Relaxed structures from a DFT study of NO adsorbed on AlN(0001), with NH2 on three in four of the top Al atoms and NH3 on the rest

They can include metastable forms and reference structures, such as a clean host or a free molecule. Learned potentials proposed many of the starting structures, and made any amorphous part.

A slab (Al48H36N61O, net moment 1 μB), relaxed in r2SCAN+rVV10 with the first 57 atoms held:
146
Lattice="10.7517 0 0 -5.3759 9.3113 0 0 0 29" pbc="T T F"
H 1.787 0.009 5
H -0.886 1.552 5
H 1.786 3.095 5
H 7.163 3.113 5
H 4.49 4.656 5
H 1.787 6.216 5
H 7.163 6.199 5
H -0.885 7.759 5
H 1.787 9.303 5
N 7.169 0.002 6.022
N 4.48 1.552 6.023
N 9.854 1.552 6.022
N 1.793 3.106 6.022
N 7.169 3.103 6.022
N -0.896 4.656 6.023
N 4.478 4.656 6.022
N -3.583 6.209 6.023
N 1.793 6.206 6.022
N -0.897 7.76 6.023
N 4.48 7.759 6.023
N -3.583 9.31 6.023
Al 3.621 0.063 6.587
Al 0.896 1.552 6.617
Al 6.199 1.552 6.587
Al 3.62 3.041 6.587
Al -1.755 3.167 6.587
Al 0.823 4.656 6.587
Al 6.272 4.656 6.617
Al -1.755 6.144 6.587
Al 3.62 6.271 6.587
Al 0.896 7.76 6.617
Al 6.199 7.759 6.587
Al 3.621 9.248 6.587
N 3.584 0 8.482
N 8.96 0 8.482
N 0.896 1.552 8.482
N 6.272 1.552 8.482
N -1.792 3.104 8.482
N 3.584 3.104 8.482
N 0.896 4.656 8.482
N 6.272 4.656 8.482
N -1.792 6.207 8.482
N 3.584 6.207 8.482
N -4.48 7.759 8.482
N 0.896 7.759 8.482
Al 1.792 0 9.07
Al 7.168 0 9.07
Al -0.896 1.552 9.07
Al 4.48 1.552 9.07
Al 1.792 3.104 9.07
Al 7.168 3.104 9.07
Al -0.896 4.656 9.07
Al 4.48 4.656 9.07
Al -3.584 6.207 9.07
Al 1.792 6.207 9.07
Al -0.896 7.759 9.07
Al 4.48 7.759 9.07
N 1.79 0.007 10.946
N 7.163 6.203 10.946
N -0.889 7.757 10.946
N -0.893 1.549 10.952
N 4.481 1.554 10.958
N 1.786 3.103 10.951
N 7.169 3.109 10.951
N -0.894 4.654 10.958
N 4.483 4.652 10.951
N 1.794 6.212 10.951
N 4.478 7.759 10.958
N 1.788 9.309 10.951
Al 8.953 0.003 11.567
Al 0.895 1.554 11.581
Al 6.279 1.556 11.565
Al 3.575 3.108 11.566
Al 8.96 3.097 11.568
Al 0.903 4.661 11.568
Al 6.271 4.654 11.582
Al -1.798 6.211 11.554
Al 3.585 6.199 11.567
Al -4.474 7.762 11.552
Al 0.898 7.759 11.583
Al -1.792 9.304 11.551
N 6.276 1.564 13.449
N 3.564 3.1 13.45
N -1.804 6.212 13.429
N -4.47 7.767 13.428
N -1.789 9.299 13.426
N 0.896 1.553 13.46
N -1.783 3.096 13.452
N 0.902 4.674 13.453
N 6.27 4.655 13.461
N 3.597 6.193 13.452
N 0.897 7.759 13.462
N 3.572 9.308 13.452
Al 4.476 1.546 13.962
Al -0.899 4.664 13.972
Al 4.488 7.758 13.97
Al 1.802 0.005 14.052
Al 7.154 0.005 14.09
Al 9.858 1.538 14.091
Al 1.769 3.109 14.088
Al 7.178 3.113 14.089
Al 4.485 4.631 14.086
Al 1.809 6.224 14.086
Al 7.16 6.212 14.064
Al -0.897 7.75 14.065
N 1.85 0.071 15.924
N 7.002 0.056 15.932
N 9.89 1.382 15.933
N 4.426 1.468 15.89
N 1.583 3.16 15.927
N 7.296 3.214 15.932
N 4.527 4.438 15.927
N -0.944 4.748 15.903
N 7.037 6.23 15.925
N 1.946 6.359 15.929
N -0.859 7.639 15.925
N 4.57 7.744 15.902
H 1.001 0.547 16.23
H 5.211 0.883 16.203
H 3.529 1.034 16.17
H -1.845 4.359 16.212
H 7.046 5.261 16.24
H -0.873 5.751 16.178
H 5.401 7.18 16.18
H 4.678 8.715 16.221
H 4.52 2.417 16.265
H -0.172 4.188 16.275
H 3.695 7.35 16.261
H -0.041 8.148 16.255
H 7.175 0.917 16.428
H 9.06 1.093 16.428
H 7.961 2.636 16.423
H 1.77 4.037 16.393
H 3.67 4.172 16.391
H 2.587 5.741 16.405
H -2.925 6.644 16.407
H -1.634 8.086 16.401
H -3.589 8.471 16.366
H -0.349 2.068 16.471
H 1.879 2.405 16.532
H 6.443 3.307 16.468
H 5.034 5.086 16.514
H 1.124 6.489 16.503
H 1.963 8.577 16.468
N 2.463 0.786 18.412
O 3.403 0.225 18.78

A slab (Al48H36N61O, net moment 1 μB), relaxed in r2SCAN+rVV10 with the first 57 atoms held:
146
Lattice="10.7517 0 0 -5.3759 9.3113 0 0 0 29" pbc="T T F"
H 1.787 0.009 5
H -0.886 1.552 5
H 1.786 3.095 5
H 7.163 3.113 5
H 4.49 4.656 5
H 1.787 6.216 5
H 7.163 6.199 5
H -0.885 7.759 5
H 1.787 9.303 5
N 7.169 0.002 6.022
N 4.48 1.552 6.023
N 9.854 1.552 6.022
N 1.793 3.106 6.022
N 7.169 3.103 6.022
N -0.896 4.656 6.023
N 4.478 4.656 6.022
N -3.583 6.209 6.023
N 1.793 6.206 6.022
N -0.897 7.76 6.023
N 4.48 7.759 6.023
N -3.583 9.31 6.023
Al 3.621 0.063 6.587
Al 0.896 1.552 6.617
Al 6.199 1.552 6.587
Al 3.62 3.041 6.587
Al -1.755 3.167 6.587
Al 0.823 4.656 6.587
Al 6.272 4.656 6.617
Al -1.755 6.144 6.587
Al 3.62 6.271 6.587
Al 0.896 7.76 6.617
Al 6.199 7.759 6.587
Al 3.621 9.248 6.587
N 3.584 0 8.482
N 8.96 0 8.482
N 0.896 1.552 8.482
N 6.272 1.552 8.482
N -1.792 3.104 8.482
N 3.584 3.104 8.482
N 0.896 4.656 8.482
N 6.272 4.656 8.482
N -1.792 6.207 8.482
N 3.584 6.207 8.482
N -4.48 7.759 8.482
N 0.896 7.759 8.482
Al 1.792 0 9.07
Al 7.168 0 9.07
Al -0.896 1.552 9.07
Al 4.48 1.552 9.07
Al 1.792 3.104 9.07
Al 7.168 3.104 9.07
Al -0.896 4.656 9.07
Al 4.48 4.656 9.07
Al -3.584 6.207 9.07
Al 1.792 6.207 9.07
Al -0.896 7.759 9.07
Al 4.48 7.759 9.07
N 1.79 0.005 10.948
N -0.889 1.552 10.947
N 7.165 3.109 10.948
N 7.164 6.204 10.947
N -0.89 7.758 10.948
N 1.789 9.305 10.947
N 4.478 1.553 10.956
N 1.79 3.102 10.954
N -0.894 4.657 10.957
N 4.482 4.654 10.954
N 1.793 6.21 10.954
N 4.48 7.757 10.957
Al 8.958 0.005 11.556
Al 0.897 1.553 11.584
Al 6.276 1.55 11.554
Al 3.58 3.107 11.572
Al 8.958 3.099 11.554
Al 0.902 4.658 11.571
Al 6.269 4.657 11.581
Al -1.797 6.212 11.559
Al 3.583 6.203 11.572
Al -4.473 7.761 11.56
Al 0.896 7.757 11.583
Al -1.793 9.304 11.559
N 8.958 0.007 13.432
N 6.278 1.549 13.43
N 8.955 3.1 13.431
N -1.803 6.211 13.437
N -4.471 7.765 13.438
N -1.79 9.3 13.438
N 0.898 1.554 13.465
N 3.578 3.1 13.461
N 0.897 4.663 13.46
N 6.268 4.657 13.46
N 3.591 6.204 13.461
N 0.897 7.755 13.463
Al 4.487 1.541 13.977
Al -0.908 4.655 13.975
Al 4.485 7.771 13.978
Al 1.798 0.006 14.073
Al 7.17 0.001 14.07
Al 9.852 1.553 14.075
Al 1.781 3.106 14.093
Al 7.17 3.102 14.054
Al 4.483 4.645 14.092
Al 1.8 6.216 14.092
Al 7.159 6.208 14.074
Al -0.893 7.749 14.072
N 7.11 0.002 15.93
N 1.878 0.079 15.934
N 4.51 1.443 15.915
N 9.88 1.502 15.933
N 1.656 3.147 15.939
N 7.159 3.118 15.92
N 4.515 4.51 15.939
N -0.988 4.671 15.909
N 7.053 6.233 15.933
N 1.905 6.305 15.938
N -0.864 7.637 15.932
N 4.541 7.849 15.915
H 5.352 0.906 16.198
H 3.642 0.963 16.216
H -0.072 2.058 16.239
H 6.274 3.542 16.206
H -1.861 4.221 16.219
H -0.961 5.658 16.22
H 5.383 7.337 16.23
H 1.81 8.341 16.23
H 4.584 8.849 16.192
H 1.085 0.571 16.33
H 7.14 2.196 16.341
H 4.562 2.381 16.313
H -0.2 4.146 16.293
H 7.002 5.307 16.344
H 3.692 7.431 16.299
H -0.043 8.079 16.331
H 7.897 0.449 16.386
H 9.097 1.94 16.405
H 1.782 4.034 16.405
H 3.683 4.164 16.396
H 2.616 5.752 16.394
H -2.894 6.643 16.394
H -1.633 8.114 16.39
H -3.538 8.481 16.382
H 2.019 2.407 16.525
H 4.955 5.204 16.528
H 1.085 6.346 16.527
N 7.872 3.728 18.329
O 7 3.327 18.974

A slab (Al48H36N61O, net moment 1 μB), relaxed in r2SCAN+rVV10 with the first 57 atoms held:
146
Lattice="10.7517 0 0 -5.3759 9.3113 0 0 0 29" pbc="T T F"
H 1.787 0.009 5
H -0.886 1.552 5
H 1.786 3.095 5
H 7.163 3.113 5
H 4.49 4.656 5
H 1.787 6.216 5
H 7.163 6.199 5
H -0.885 7.759 5
H 1.787 9.303 5
N 7.169 0.002 6.022
N 4.48 1.552 6.023
N 9.854 1.552 6.022
N 1.793 3.106 6.022
N 7.169 3.103 6.022
N -0.896 4.656 6.023
N 4.478 4.656 6.022
N -3.583 6.209 6.023
N 1.793 6.206 6.022
N -0.897 7.76 6.023
N 4.48 7.759 6.023
N -3.583 9.31 6.023
Al 3.621 0.063 6.587
Al 0.896 1.552 6.617
Al 6.199 1.552 6.587
Al 3.62 3.041 6.587
Al -1.755 3.167 6.587
Al 0.823 4.656 6.587
Al 6.272 4.656 6.617
Al -1.755 6.144 6.587
Al 3.62 6.271 6.587
Al 0.896 7.76 6.617
Al 6.199 7.759 6.587
Al 3.621 9.248 6.587
N 3.584 0 8.482
N 8.96 0 8.482
N 0.896 1.552 8.482
N 6.272 1.552 8.482
N -1.792 3.104 8.482
N 3.584 3.104 8.482
N 0.896 4.656 8.482
N 6.272 4.656 8.482
N -1.792 6.207 8.482
N 3.584 6.207 8.482
N -4.48 7.759 8.482
N 0.896 7.759 8.482
Al 1.792 0 9.07
Al 7.168 0 9.07
Al -0.896 1.552 9.07
Al 4.48 1.552 9.07
Al 1.792 3.104 9.07
Al 7.168 3.104 9.07
Al -0.896 4.656 9.07
Al 4.48 4.656 9.07
Al -3.584 6.207 9.07
Al 1.792 6.207 9.07
Al -0.896 7.759 9.07
Al 4.48 7.759 9.07
N 1.79 0.007 10.945
N 7.162 6.203 10.946
N -0.889 7.757 10.946
N -0.892 1.549 10.951
N 4.48 1.554 10.957
N 1.787 3.103 10.951
N 7.168 3.108 10.952
N -0.895 4.654 10.957
N 4.483 4.652 10.951
N 1.794 6.212 10.95
N 4.478 7.759 10.958
N 1.788 9.31 10.951
Al 8.954 0.003 11.568
Al 0.895 1.554 11.582
Al 6.278 1.556 11.567
Al 3.576 3.107 11.567
Al 8.96 3.096 11.566
Al 0.903 4.661 11.566
Al 6.271 4.654 11.584
Al -1.799 6.211 11.551
Al 3.585 6.199 11.568
Al -4.474 7.762 11.554
Al 0.899 7.759 11.58
Al -1.793 9.306 11.551
N -1.784 3.095 13.45
N -1.804 6.211 13.426
N -4.47 7.767 13.429
N -1.79 9.3 13.426
N 0.896 1.554 13.461
N 6.275 1.563 13.451
N 3.564 3.1 13.452
N 0.902 4.675 13.451
N 6.271 4.655 13.463
N 3.596 6.194 13.453
N 0.897 7.759 13.459
N 3.572 9.307 13.452
Al 4.474 1.546 13.969
Al -0.899 4.663 13.966
Al -0.897 7.748 14.047
Al 4.489 7.758 13.972
Al 1.8 0.005 14.064
Al 7.155 0.004 14.09
Al 9.858 1.538 14.09
Al 1.768 3.111 14.086
Al 7.178 3.112 14.09
Al 4.485 4.633 14.086
Al 1.808 6.225 14.087
Al 7.16 6.213 14.068
N 7.003 0.05 15.934
N 1.878 0.1 15.925
N 9.887 1.383 15.932
N 4.42 1.485 15.902
N 1.579 3.17 15.927
N 7.294 3.213 15.933
N 4.532 4.447 15.929
N -0.947 4.735 15.895
N 7.046 6.233 15.928
N 1.944 6.361 15.927
N -0.859 7.686 15.917
N 4.586 7.752 15.903
H 1.035 0.575 16.242
H 5.208 0.912 16.224
H 3.518 1.044 16.18
H -1.847 4.342 16.201
H 7.067 5.267 16.25
H -0.878 5.718 16.201
H 5.42 7.19 16.177
H -0.025 8.195 16.212
H 4.699 8.726 16.212
H 4.511 2.442 16.257
H -0.175 4.174 16.266
H 3.717 7.363 16.277
H 7.17 0.911 16.432
H 9.055 1.095 16.424
H 7.952 2.631 16.428
H 1.772 4.045 16.394
H 3.674 4.202 16.403
H 2.608 5.758 16.392
H -2.93 6.666 16.417
H -1.624 8.177 16.365
H -3.532 8.519 16.404
H -0.356 2.072 16.471
H 1.887 2.407 16.514
H 6.441 3.318 16.467
H 5.054 5.094 16.505
H 1.137 6.473 16.527
H 1.97 8.571 16.466
N -0.585 6.777 18.323
O -0.477 7.736 18.96

A slab (Al48H36N61O, net moment 1 μB), relaxed in r2SCAN+rVV10 with the first 57 atoms held:
146
Lattice="10.7517 0 0 -5.3759 9.3113 0 0 0 29" pbc="T T F"
H 1.787 0.009 5
H -0.886 1.552 5
H 1.786 3.095 5
H 7.163 3.113 5
H 4.49 4.656 5
H 1.787 6.216 5
H 7.163 6.199 5
H -0.885 7.759 5
H 1.787 9.303 5
N 7.169 0.002 6.022
N 4.48 1.552 6.023
N 9.854 1.552 6.022
N 1.793 3.106 6.022
N 7.169 3.103 6.022
N -0.896 4.656 6.023
N 4.478 4.656 6.022
N -3.583 6.209 6.023
N 1.793 6.206 6.022
N -0.897 7.76 6.023
N 4.48 7.759 6.023
N -3.583 9.31 6.023
Al 3.621 0.063 6.587
Al 0.896 1.552 6.617
Al 6.199 1.552 6.587
Al 3.62 3.041 6.587
Al -1.755 3.167 6.587
Al 0.823 4.656 6.587
Al 6.272 4.656 6.617
Al -1.755 6.144 6.587
Al 3.62 6.271 6.587
Al 0.896 7.76 6.617
Al 6.199 7.759 6.587
Al 3.621 9.248 6.587
N 3.584 0 8.482
N 8.96 0 8.482
N 0.896 1.552 8.482
N 6.272 1.552 8.482
N -1.792 3.104 8.482
N 3.584 3.104 8.482
N 0.896 4.656 8.482
N 6.272 4.656 8.482
N -1.792 6.207 8.482
N 3.584 6.207 8.482
N -4.48 7.759 8.482
N 0.896 7.759 8.482
Al 1.792 0 9.07
Al 7.168 0 9.07
Al -0.896 1.552 9.07
Al 4.48 1.552 9.07
Al 1.792 3.104 9.07
Al 7.168 3.104 9.07
Al -0.896 4.656 9.07
Al 4.48 4.656 9.07
Al -3.584 6.207 9.07
Al 1.792 6.207 9.07
Al -0.896 7.759 9.07
Al 4.48 7.759 9.07
N 1.791 0.007 10.945
N 7.162 6.203 10.945
N -0.889 7.757 10.945
N -0.892 1.548 10.952
N 4.481 1.554 10.958
N 1.787 3.103 10.951
N 7.169 3.108 10.952
N -0.894 4.654 10.957
N 4.483 4.651 10.951
N 1.794 6.213 10.951
N 4.477 7.759 10.958
N 1.788 9.31 10.952
Al 8.953 0.003 11.568
Al 0.895 1.554 11.582
Al 6.277 1.555 11.567
Al 3.576 3.106 11.567
Al 8.961 3.096 11.566
Al 0.903 4.661 11.566
Al 6.27 4.655 11.58
Al -1.797 6.212 11.551
Al 3.585 6.199 11.568
Al -4.474 7.763 11.552
Al 0.898 7.759 11.584
Al -1.792 9.304 11.553
N -1.804 6.211 13.425
N -4.471 7.768 13.426
N -1.79 9.297 13.428
N 0.896 1.554 13.461
N 6.274 1.564 13.454
N -1.783 3.095 13.45
N 3.565 3.098 13.452
N 0.902 4.674 13.45
N 6.27 4.656 13.458
N 3.598 6.192 13.453
N 0.898 7.759 13.463
N 3.572 9.308 13.453
Al 4.472 1.543 13.972
Al -0.899 4.665 13.967
Al 4.489 7.758 13.971
Al 1.801 0.003 14.063
Al 7.155 0.006 14.093
Al 9.859 1.538 14.091
Al 1.768 3.11 14.086
Al 7.178 3.116 14.08
Al 4.486 4.63 14.086
Al 1.81 6.224 14.085
Al 7.16 6.215 14.058
Al -0.897 7.748 14.065
N 7.005 0.037 15.937
N 1.873 0.097 15.923
N 9.883 1.381 15.934
N 4.416 1.454 15.902
N 1.581 3.16 15.927
N 7.294 3.204 15.934
N 4.534 4.43 15.926
N -0.938 4.739 15.896
N 7.033 6.215 15.915
N 1.952 6.352 15.928
N -0.854 7.623 15.924
N 4.585 7.743 15.902
H 1.021 0.559 16.239
H 5.203 0.871 16.212
H 3.511 1.009 16.171
H -1.827 4.337 16.213
H 7.048 5.242 16.218
H -0.876 5.742 16.175
H 5.418 7.175 16.171
H -0.031 8.127 16.249
H 4.702 8.713 16.219
H 4.506 2.401 16.279
H -0.157 4.185 16.262
H 3.715 7.353 16.274
H 9.058 1.071 16.424
H 7.946 2.581 16.387
H 1.789 4.023 16.408
H 3.679 4.168 16.395
H 2.607 5.737 16.39
H -2.945 6.639 16.413
H -1.622 8.072 16.409
H -3.516 8.517 16.404
H 1.955 8.535 16.446
H 7.179 0.874 16.471
H -0.375 2.074 16.481
H 1.873 2.382 16.503
H 6.425 3.236 16.453
H 5.05 5.072 16.513
H 1.13 6.454 16.509
N 7.904 3.913 18.566
O -2.79 5.042 18.787

A slab (Al48H36N61O, net moment 1 μB), relaxed in r2SCAN+rVV10 with the first 57 atoms held:
146
Lattice="10.7517 0 0 -5.3759 9.3113 0 0 0 29" pbc="T T F"
H 1.787 0.009 5
H -0.886 1.552 5
H 1.786 3.095 5
H 7.163 3.113 5
H 4.49 4.656 5
H 1.787 6.216 5
H 7.163 6.199 5
H -0.885 7.759 5
H 1.787 9.303 5
N 7.169 0.002 6.022
N 4.48 1.552 6.023
N 9.854 1.552 6.022
N 1.793 3.106 6.022
N 7.169 3.103 6.022
N -0.896 4.656 6.023
N 4.478 4.656 6.022
N -3.583 6.209 6.023
N 1.793 6.206 6.022
N -0.897 7.76 6.023
N 4.48 7.759 6.023
N -3.583 9.31 6.023
Al 3.621 0.063 6.587
Al 0.896 1.552 6.617
Al 6.199 1.552 6.587
Al 3.62 3.041 6.587
Al -1.755 3.167 6.587
Al 0.823 4.656 6.587
Al 6.272 4.656 6.617
Al -1.755 6.144 6.587
Al 3.62 6.271 6.587
Al 0.896 7.76 6.617
Al 6.199 7.759 6.587
Al 3.621 9.248 6.587
N 3.584 0 8.482
N 8.96 0 8.482
N 0.896 1.552 8.482
N 6.272 1.552 8.482
N -1.792 3.104 8.482
N 3.584 3.104 8.482
N 0.896 4.656 8.482
N 6.272 4.656 8.482
N -1.792 6.207 8.482
N 3.584 6.207 8.482
N -4.48 7.759 8.482
N 0.896 7.759 8.482
Al 1.792 0 9.07
Al 7.168 0 9.07
Al -0.896 1.552 9.07
Al 4.48 1.552 9.07
Al 1.792 3.104 9.07
Al 7.168 3.104 9.07
Al -0.896 4.656 9.07
Al 4.48 4.656 9.07
Al -3.584 6.207 9.07
Al 1.792 6.207 9.07
Al -0.896 7.759 9.07
Al 4.48 7.759 9.07
N 1.791 0.007 10.946
N 7.162 6.203 10.945
N -0.889 7.757 10.946
N -0.892 1.548 10.951
N 4.48 1.554 10.958
N 1.787 3.103 10.951
N 7.168 3.108 10.951
N -0.895 4.654 10.958
N 4.483 4.652 10.951
N 1.794 6.213 10.95
N 4.478 7.759 10.958
N 1.788 9.31 10.951
Al 8.954 0.003 11.567
Al 0.895 1.554 11.583
Al 6.277 1.556 11.567
Al 3.576 3.107 11.567
Al 8.96 3.096 11.566
Al 0.903 4.661 11.565
Al 6.271 4.654 11.584
Al -1.799 6.211 11.551
Al 3.586 6.199 11.567
Al -4.474 7.762 11.554
Al 0.899 7.759 11.58
Al -1.793 9.305 11.553
N -1.784 3.094 13.449
N 0.902 4.675 13.45
N -1.805 6.211 13.426
N -4.47 7.768 13.429
N -1.79 9.299 13.429
N 0.896 1.554 13.461
N 6.274 1.563 13.452
N 3.564 3.099 13.452
N 6.271 4.655 13.463
N 3.597 6.193 13.452
N 0.898 7.758 13.459
N 3.572 9.308 13.452
Al 4.474 1.546 13.972
Al -0.899 4.662 13.962
Al 4.489 7.758 13.972
Al 1.8 0.004 14.065
Al 7.155 0.005 14.09
Al 9.858 1.538 14.09
Al 1.768 3.111 14.086
Al 7.178 3.113 14.09
Al 4.485 4.633 14.086
Al 1.81 6.224 14.084
Al 7.16 6.214 14.067
Al -0.897 7.747 14.051
N 1.874 0.107 15.924
N 7 0.058 15.932
N 9.885 1.386 15.932
N 4.416 1.482 15.903
N 1.575 3.172 15.926
N 7.296 3.219 15.933
N 4.529 4.445 15.928
N -0.947 4.753 15.889
N 7.037 6.232 15.926
N 1.942 6.367 15.925
N -0.857 7.666 15.923
N 4.582 7.752 15.902
H 1.026 0.576 16.239
H 5.201 0.904 16.227
H 3.511 1.043 16.179
H -1.846 4.362 16.203
H 7.066 5.266 16.249
H -0.885 5.753 16.157
H 5.416 7.188 16.175
H -0.032 8.185 16.227
H 4.695 8.725 16.214
H 4.509 2.437 16.262
H -0.172 4.204 16.271
H 3.711 7.361 16.271
H 7.162 0.926 16.42
H 9.051 1.098 16.422
H 7.957 2.641 16.429
H 1.77 4.043 16.398
H 3.669 4.2 16.398
H 2.581 5.757 16.414
H -2.955 6.679 16.425
H -1.623 8.148 16.377
H -3.52 8.533 16.416
H -0.362 2.08 16.469
H 1.877 2.405 16.512
H 6.443 3.32 16.466
H 5.046 5.095 16.505
H 1.126 6.515 16.503
H 1.972 8.589 16.475
N -0.761 7.011 18.516
O -0.354 5.95 18.725
